Relaxed structures: amorphous Hf83Ti9Zr8 oxide

A learned potential made each cell by melting and quenching, and DFT then relaxed it at 0 K.

A cell of the glass, with its volume free (Hf28O68Ti3Zr3), relaxed in r2SCAN+rVV10:
102
Lattice="10.7693 0 0 0 10.7693 0 0 0 10.7693" pbc="T T T"
O 2.682 2.088 0.031
O 8.153 3.001 0.042
O 4.348 4.436 0.026
Ti 5.535 9.43 0.036
Hf 0.951 3.477 0.123
O 6.85 5.242 0.056
O 2.213 9.05 0.33
O 0.467 0.379 0.37
Hf 8.787 4.921 0.492
O 8.794 10.331 0.749
Hf 7.442 1.311 1.005
Hf 5.315 5.906 1.039
O 5.855 7.881 1.018
Hf 4.144 2.769 1.239
O 1.584 6.737 1.255
Hf 8.838 8.261 1.251
O 6.107 10.546 1.384
O 2.278 3.94 1.539
O 10.345 3.945 1.54
O 10.612 8.762 1.887
O 9.125 6.325 2.014
Hf 10.416 0.09 2.196
O 8.879 1.565 2.427
O 6.032 2.128 2.432
O 3.878 6.982 2.432
Hf 2.129 8.621 2.362
O 4.571 4.389 2.538
O 0.637 1.833 2.709
Hf 2.524 5.507 2.672
O 3.436 1.629 2.808
O 4.02 9.485 2.758
O 7.986 4.132 2.87
O 6.343 6.095 2.927
O 7.658 8.297 2.912
Hf 5.51 8.124 3.199
O 1.423 10.272 3.255
Hf 9.905 3.117 3.362
Hf 5.055 0.508 3.482
Ti 8.108 5.997 3.523
O 1.521 7.207 3.735
Zr 6.076 3.688 3.864
O 9.525 10.29 4.1
Hf 1.979 1.232 4.244
O 6.264 9.832 4.209
O 1.893 4.585 4.265
O 9.871 4.971 4.513
O 8.845 7.202 4.774
O 5.558 1.978 4.945
Hf 8.049 9.119 4.876
O 3.676 0.213 5.001
Hf 0.117 6.76 5.046
O 0.336 2.303 5.054
O 8.676 2.58 5.134
O 5.303 7.481 5.115
O 4.725 4.469 5.305
O 7.245 4.974 5.26
Hf 9.745 0.856 5.656
O 2.764 2.499 5.915
Hf 2.826 4.586 5.981
O 10.652 8.47 6.025
O 7.985 0.044 6.092
O 1.069 0.228 6.119
Hf 8.955 4.21 6.281
O 1.311 6.018 6.446
Zr 4.402 1.165 6.658
O 7.311 8.553 6.769
Hf 5.945 5.045 6.882
Hf 5.03 8.062 6.94
O 3.099 8.562 6.974
O 5.233 10.088 7.12
O 10.641 3.78 7.216
O 4.034 5.982 7.245
Hf 1.291 9.141 7.194
Hf 1.15 2.087 7.397
O 9.407 6.183 7.456
O 9.927 1.187 7.611
O 6.157 1.55 7.724
O 7.578 4.033 7.741
O 2.231 4.018 7.898
Zr 7.131 10.495 7.887
O 6.361 6.66 7.988
O 2.882 1.091 8.122
O 5.09 3.82 8.29
Hf 0.447 5.467 8.29
Hf 8.205 7.574 8.419
O 9.046 9.456 8.595
O 1.062 7.454 8.79
O 0.892 10.209 8.817
Hf 3.636 5.041 9.062
Hf 6.733 2.81 9.208
O 0.589 2.092 9.386
O 6.591 9.025 9.368
Hf 9.913 0.32 9.522
O 7.841 0.952 9.531
O 10.158 4.646 9.845
Hf 2.323 0.297 10.014
O 1.775 5.205 9.959
O 3.859 6.87 10.081
O 4.163 10.273 10.073
O 8.772 7.111 10.333
Ti 2.077 7.344 10.376
O 5.635 2.099 10.716

A cell of the glass, with its volume free (Hf28O66Ti3Zr2), relaxed in r2SCAN+rVV10:
99
Lattice="10.6329 0 0 0 10.6329 0 0 0 10.6329" pbc="T T T"
O 0.622 9.346 0.014
O 0.598 2.836 0.25
O 3.235 6.106 0.293
O 5.584 1.037 0.406
Hf 2.11 4.369 0.369
O 6.19 9.041 0.649
Hf 9.177 3.062 0.664
Hf 7.483 0.25 0.779
O 2.666 0.539 0.789
O 3.458 8.568 0.769
O 7.346 4.42 0.859
Hf 9.681 8.346 0.868
O 9.738 0.945 1.129
O 0.682 7.1 1.141
O 3.537 3.136 1.308
Hf 5.633 3.008 1.396
Hf 4.66 7.12 1.391
O 7.554 2.108 1.891
O 9.578 4.44 2.087
O 8.623 9.595 2.112
O 8.949 7.012 2.239
O 1.673 4.88 2.333
Hf 2.909 1.592 2.467
O 6.434 6.727 2.598
Hf 7.723 5.136 2.849
Zr 0.036 6.09 2.825
O 0.423 9.301 2.762
O 6.593 10.565 2.772
Ti 10.072 0.21 2.876
O 0.85 1.53 2.947
Ti 6.854 8.78 2.91
O 5.915 4.173 2.974
O 4.835 1.683 3.14
O 3.806 6.192 3.104
O 5.009 8.496 3.167
Hf 6.971 1.629 3.889
O 2.911 0.13 4.037
O 8.857 0.831 4.129
O 2.734 2.936 4.233
O 8.088 3.466 4.225
Hf 2.506 5.025 4.263
O 9.135 5.952 4.415
Hf 5.236 6.796 4.432
O 1.392 7.066 4.363
Hf 1.632 9.251 4.374
O 0.497 4.101 4.496
O 7.457 8.365 4.623
Hf 0.814 2.075 5.009
O 0.231 10.614 4.983
Hf 3.993 1.652 5.301
O 5.828 2.463 5.304
O 6.801 5.794 5.328
O 6.852 0.144 5.487
Hf 9.391 4.239 5.534
O 4.268 5.221 5.492
Hf 8.847 10.106 5.809
O 9.915 8.301 5.926
O 4.86 7.979 5.966
Hf 8.274 7.062 6.144
O 2.147 1.544 6.32
Hf 6.012 4.13 6.325
O 1.868 5.354 6.264
O 10.067 2.553 6.41
O 1.911 9.024 6.381
O 4.219 0.123 6.568
Hf 5.775 9.527 6.673
Hf 1.026 7.201 6.752
O 4.102 3.123 6.925
O 9.92 5.851 6.893
O 7.93 4.007 6.972
O 7.628 8.739 7.219
O 8.806 0.499 7.41
Hf 3.356 5.144 7.611
Hf 2.398 10.612 7.674
O 6.338 2.392 7.987
O 5.383 5.105 8.009
Hf 8.361 2.275 8.077
O 7.703 6.451 8.168
O 2.619 6.874 8.193
O 0.873 0.786 8.64
O 0.259 7.636 8.589
Ti 4.585 2.634 8.719
O 5.608 9.427 8.734
O 3.769 1.055 8.968
Hf 9.796 5.945 8.975
O 3.051 3.853 9.132
O 2.822 9.308 9.128
O 8.878 4.093 9.423
Hf 7.161 8.218 9.388
Hf 6.789 5.076 9.587
O 0.864 5.422 9.806
O 8.177 1.718 9.991
O 5.44 3.639 10.111
Hf 1.931 7.641 10.095
O 8.45 9.531 10.136
O 5.943 6.692 10.33
O 8.718 6.97 10.306
Zr 4.37 10.103 10.366
Hf 0.844 0.699 10.55

A cell of the glass, with its volume free (Hf27O66Ti3Zr3), relaxed in r2SCAN+rVV10:
99
Lattice="10.6904 0 0 0 10.6904 0 0 0 10.6904" pbc="T T T"
O 6.446 6.582 0.196
O 7.271 1.309 0.268
O 10.434 7.848 0.425
O 7.094 9.019 0.357
O 1.931 5.874 0.798
Hf 4.099 0.5 0.966
O 4.351 2.472 0.993
O 7.018 3.986 1.067
Hf 9.15 4.096 1.108
Hf 0.541 9.567 1.298
O 9.319 10.499 1.321
O 4.38 8.398 1.489
Hf 2.792 3.953 1.634
O 4.325 5.331 1.575
O 2.353 0.14 1.692
O 8.561 5.949 1.948
O 0.225 4.096 2.148
Hf 6.259 5.572 2.085
O 5.628 10.684 2.052
Hf 7.603 0.645 2.175
Hf 2.926 7.056 2.17
O 8.658 2.485 2.43
O 1.482 8.297 2.59
O 6.655 7.228 3.149
O 2.271 2.62 3.167
O 9.63 8.19 3.202
O 0.369 10.562 3.214
O 2.311 5.327 3.321
Hf 5.534 8.934 3.258
O 7.457 9.697 3.468
Hf 2.183 0.522 3.795
Ti 0.726 3.968 3.889
O 7.38 4.702 3.872
Hf 8.704 6.593 3.903
O 3.947 7.425 3.888
O 7.003 1.419 4.013
O 3.88 10.102 4.006
O 4.85 4.992 4.082
Hf 8.267 2.929 4.363
Ti 0.069 9.019 4.358
O 10.277 5.368 4.5
O 10.309 2.698 4.706
Ti 3.273 5.53 4.963
O 1.725 9.484 5.082
Hf 7.587 10.465 5.315
O 5.702 9.027 5.42
Hf 3.484 8.616 5.538
O 9.75 10.209 5.461
O 1.699 1.431 5.583
O 1.787 4.339 5.6
Hf 6.104 5.103 5.615
O 7.518 6.563 5.631
O 2.233 6.919 5.735
O 10.254 7.63 5.747
O 8.531 1.568 5.924
O 7.101 3.513 6.202
Hf 10.497 1.312 6.429
O 4.659 6.829 6.364
O 4.202 1.422 6.484
O 4.099 4.33 6.485
Hf 0.564 5.946 6.541
O 8 9.003 6.631
Hf 2.756 2.654 6.796
O 6.544 0.396 6.928
Hf 6.51 7.76 7.03
O 9.697 4.896 7.221
O 3.273 9.494 7.408
Hf 9.772 8.803 7.503
Hf 7.366 2.102 7.606
O 0.772 2.715 7.607
O 0.488 10.314 7.592
O 6.271 5.732 7.77
Hf 4.826 0.162 7.921
O 9.177 1.358 8.225
O 2.039 5.473 8.216
Hf 4.115 5.606 8.21
O 0.345 7.367 8.174
Hf 8.26 5.28 8.436
O 8.176 7.315 8.524
O 5.724 8.91 8.46
O 2.675 1.36 8.631
O 5.74 1.658 8.899
Hf 2.023 10.136 8.882
O 7.45 3.542 9.047
O 4.594 4.188 9.419
O 9.178 9.431 9.36
O 3.722 7.092 9.532
Hf 0.863 2.328 9.576
Zr 1.53 6.85 9.82
O 4.135 10.242 9.928
Zr 9.009 0.57 10.148
O 0.598 0.404 10.234
O 9.194 5.463 10.183
Hf 5.894 3.06 10.358
Hf 5.356 8.229 10.378
O 1.885 8.8 10.376
O 9.813 2.645 10.5
O 1.998 3.364 10.651
Zr 8.509 7.607 10.655

A cell of the glass, with its volume free (Hf28O68Ti3Zr3), relaxed in r2SCAN+rVV10:
102
Lattice="10.7722 0 0 0 10.7722 0 0 0 10.7722" pbc="T T T"
Hf 5.996 2.093 0.211
O 7.834 3.108 0.189
O 4.339 6.286 0.224
O 9.436 0.791 0.44
O 2.321 4.034 0.624
O 1.133 6.544 0.606
O 9.78 7.9 0.607
O 5.97 8.312 0.61
O 6.21 0.199 0.911
O 2.016 1.09 0.918
O 9.703 5.296 0.948
O 10.661 2.943 1.107
Hf 4.046 7.927 1.187
O 5.783 3.842 1.322
Hf 7.774 4.814 1.322
Zr 7.81 8.133 1.35
O 2.358 9.047 1.368
Hf 0.795 4.748 1.619
Ti 0.734 8.122 1.605
O 0.025 9.918 1.55
Hf 10.719 1.167 2.006
O 4.584 1.551 2.1
Hf 2.931 0.156 2.473
O 7.41 6.581 2.547
O 4.58 9.467 2.569
O 7.708 9.649 2.769
Hf 5.994 0.112 2.984
O 3.704 7.084 2.996
Hf 5.406 3.235 3.171
O 7.66 3.986 3.187
O 0.448 7.522 3.214
O 9.337 1.106 3.471
O 1.533 1.281 3.476
O 1.446 5.147 3.514
O 6.696 1.803 3.837
O 3.432 3.495 3.78
O 5.373 5.115 3.841
O 2.217 9.557 3.988
O 10.631 3.348 4.186
Hf 3.431 5.514 4.296
O 9.223 5.708 4.288
O 4.232 0.301 4.358
Hf 4.044 8.661 4.445
Zr 7.126 5.973 4.528
Hf 8.679 2.921 4.609
Hf 8.492 10.36 4.638
Hf 1.844 2.73 4.882
Ti 10.748 5.251 4.948
O 9.611 8.799 4.872
O 5.599 7.45 4.986
Zr 0.88 8.47 4.977
O 6.493 10.075 5.002
O 2.675 7.232 5.397
O 8.525 1.295 5.842
O 7.377 4.246 5.759
O 1.617 4.577 6.04
O 0.168 6.848 6.123
O 3.427 2.314 6.157
O 4.085 5.036 6.173
O 7.721 7.115 6.204
O 4.281 9.246 6.343
Hf 4.441 0.583 6.395
O 9.854 4.235 6.417
O 0.755 2.031 6.525
Hf 6.271 8.598 6.631
O 0.379 9.617 6.65
O 8.141 9.621 6.928
O 5.804 2.013 7.034
Hf 9.448 7.981 7.05
Hf 2.571 6.212 7.341
Hf 7.536 0.872 7.586
Hf 4.487 3.661 7.602
Hf 8.143 4.568 7.626
Hf 0.643 0.465 7.746
O 2.808 0.244 7.757
Hf 0.611 3.789 7.813
O 5.856 10.383 7.826
O 8.392 2.65 8.138
O 8.869 6.359 8.248
O 2.553 8.011 8.189
O 2.59 3.503 8.38
O 6.286 4.555 8.487
O 4.037 5.622 8.509
O 0.984 5.717 8.523
O 6.008 7.953 8.576
O 9.55 0.417 8.651
O 10.261 8.225 8.91
Ti 2.776 9.564 8.951
O 0.641 2.173 9.218
O 9.854 4.278 9.225
O 1.138 10.173 9.532
O 6.999 1.014 9.551
Hf 5.67 6.253 9.576
O 4.436 2.361 9.777
Hf 10.202 6.323 9.832
Hf 9.367 2.308 9.921
Hf 6.142 9.834 9.887
O 4.094 9.52 10.202
Hf 2.467 2.507 10.268
O 8.011 9.272 10.276
Hf 9.963 9.786 10.309
O 7.429 6.195 10.674

A cell of the glass, with its volume free (Hf28O66Ti3Zr2), relaxed in r2SCAN+rVV10:
99
Lattice="10.6968 0 0 0 10.6968 0 0 0 10.6968" pbc="T T T"
Hf 7.62 9.228 0.004
Hf 2.188 9.293 0.091
O 1.187 0.422 0.654
Hf 10.168 7.093 0.759
Hf 7.719 2.36 0.946
O 5.603 1.807 1.02
O 6.796 4.255 1.004
O 7.696 0.261 1.146
O 3.061 7.767 1.102
O 0.409 8.832 1.274
O 4.476 5.699 1.424
Zr 0.519 4.147 1.481
O 1.141 6.086 1.469
Hf 4.73 3.683 1.705
O 9.468 3.225 1.807
Hf 4.263 0.369 1.874
O 8.149 8.726 2.046
O 9.336 6.202 2.307
O 2.626 4.261 2.468
Hf 2.865 6.387 2.536
Hf 0.545 10.564 2.515
O 2.565 10.047 2.678
O 3.765 2.023 2.838
O 5.517 10.019 2.862
O 7.541 2.087 3.002
O 0.918 1.814 3.071
Hf 7.427 10.509 3.095
O 9.446 0.442 3.426
O 5.304 4.088 3.542
Hf 8.302 7.312 3.559
Hf 9.569 2.593 3.734
O 0.39 4.076 3.845
O 6.544 6.631 3.916
O 3.931 7.682 3.969
Hf 2.389 2.843 4.085
O 1.531 7.062 4.066
O 0.543 9.619 4.368
Hf 6.443 2.949 4.584
Hf 2.467 8.978 4.562
O 8.276 3.836 4.715
O 8.103 9.152 4.657
O 6.656 0.852 4.833
O 9.397 6.344 5.03
Zr 0.66 5.667 5.208
O 2.558 4.496 5.348
Hf 5.397 7.389 5.367
O 3.45 10.639 5.362
O 4.511 2.442 5.491
Hf 9.629 10.44 5.511
O 9.899 1.773 5.569
O 1.751 1.942 5.89
Hf 5.263 0.551 6.172
O 6.312 4.267 6.236
Hf 8.157 5.199 6.252
O 7.179 7.004 6.415
Hf 4.266 4.241 6.523
O 4.392 6.22 6.498
O 5.607 9.167 6.541
O 10.136 4.357 6.561
O 2.177 8.882 6.588
O 9.482 8.484 6.815
O 8.083 10.632 6.923
Ti 0.324 2.67 6.983
O 0.749 6.599 7.044
Ti 7.677 8.737 6.987
O 0.274 10.518 6.982
Hf 2.25 0.286 7.086
O 6.224 1.647 7.566
Hf 0.532 8.513 7.772
O 4.108 0.325 8.062
O 9.751 2.05 8.093
O 1.25 4.095 8.072
O 3.999 3.272 8.227
O 8.542 5.296 8.29
O 1.592 1.738 8.409
Hf 7.999 1.123 8.63
Hf 10.587 5.461 8.555
O 7.05 8.636 8.641
Hf 5.072 9.348 8.954
O 1.352 9.932 9.064
O 3.42 8.232 9.252
Hf 5.131 1.888 9.454
Ti 2.505 3.66 9.47
O 5.822 5.831 9.467
O 0.241 7.346 9.451
O 9.14 10.205 9.539
O 6.366 0.131 9.64
O 6.963 2.771 9.624
Hf 0.193 1.041 9.74
O 2.788 5.38 9.814
Hf 7.555 5.351 10.138
O 9.167 1.843 10.385
Hf 4.289 6.71 10.386
O 10 5.118 10.533
O 1.094 3.021 10.627
O 8.265 7.199 10.582
O 3.787 2.94 10.65
O 5.665 8.406 10.676
O 3.844 10.501 10.661

A cell of the glass, with its volume free (Hf27O66Ti3Zr3), relaxed in r2SCAN+rVV10:
99
Lattice="10.7254 0 0 0 10.7254 0 0 0 10.7254" pbc="T T T"
O 0.636 3.421 0
O 8.884 4.59 0.044
O 9.125 1.466 0.059
O 3.539 1.906 0.144
O 6.594 0.686 0.298
O 9.906 7.732 0.291
Hf 0.546 9.423 0.433
O 5.717 3.143 0.455
Hf 2.81 6.39 0.673
Ti 6.879 4.51 0.921
O 4.455 10.212 0.982
O 1.982 8.204 1.079
Hf 9.789 2.958 1.237
Hf 2.308 3.331 1.217
O 6.954 8.957 1.413
Hf 8.25 10.668 1.394
O 7.728 6.312 1.546
Hf 5.037 1.423 1.562
Hf 9.674 6.263 1.552
O 4.34 7.449 1.619
O 7.803 3.288 1.904
O 1.773 10.551 1.93
O 10.058 9.965 1.986
O 1.968 5.149 2.052
O 5.696 5.215 2.238
O 0.822 2.477 2.413
Hf 6.206 7.377 2.398
Hf 3.322 9.242 2.392
O 10.055 4.553 2.544
O 3.589 2.726 2.586
O 9.24 1.452 2.713
O 6.866 0.412 2.95
O 10.426 7.319 2.992
Hf 0.471 0.608 3.226
O 4.239 0.357 3.321
O 5.832 2.626 3.361
Ti 7.672 2.21 3.592
O 5.228 8.757 3.644
O 2.209 8.794 4.067
Zr 0.617 4.436 4.162
Hf 5.965 4.626 4.167
O 6.967 6.614 4.346
Ti 5.779 10.545 4.351
O 2.045 0.957 4.546
Hf 3.711 2.194 4.495
O 7.788 3.759 4.556
O 4.525 6.127 4.681
O 1.768 6.069 4.847
Zr 0.431 7.601 4.803
O 10.695 10.191 4.94
O 10.403 2.923 5.078
O 2.315 3.607 5.069
O 8.062 1.252 5.185
O 10.019 5.704 5.232
O 4.733 3.754 5.453
O 5.211 1.149 5.563
Hf 5.228 7.808 5.551
O 9.261 8.147 5.644
O 6.815 9.58 5.597
Hf 2.141 10.034 5.749
O 4.197 9.554 5.904
Hf 3.288 5.177 6.039
Hf 8.311 6.406 6.022
Hf 8.894 10.162 5.969
Hf 8.921 2.856 6.327
O 1.359 8.393 6.625
O 7.761 4.579 6.807
O 6.488 7.1 6.933
O 3.862 7.177 7.015
O 2.776 0.489 7.234
O 9.477 1.085 7.234
Hf 5.009 0.177 7.371
O 1.76 5.556 7.465
O 8.871 9.562 7.838
O 4.458 4.824 7.892
O 10.066 3.805 8.013
O 8.886 6.438 8.149
Hf 1.991 7.364 8.334
O 4.756 1.827 8.4
O 7.728 2.596 8.482
O 6.626 10.574 8.511
Zr 5.323 6.621 8.568
O 2.462 2.926 8.71
Hf 8.257 4.509 8.792
Hf 1.05 4.278 8.904
Hf 8.425 0.738 8.956
O 0.481 8.502 9.124
O 4.151 10.015 9.079
Hf 2.736 0.921 9.212
Hf 9.142 8.142 9.18
Hf 4.619 3.496 9.409
O 3.646 7.227 9.598
O 6.601 7.901 9.569
O 6.365 5.027 9.665
O 1.289 6.068 9.931
O 1.117 0.222 10
Hf 5.839 9.65 10.283
O 8.697 9.831 10.296
O 3.422 4.578 10.669
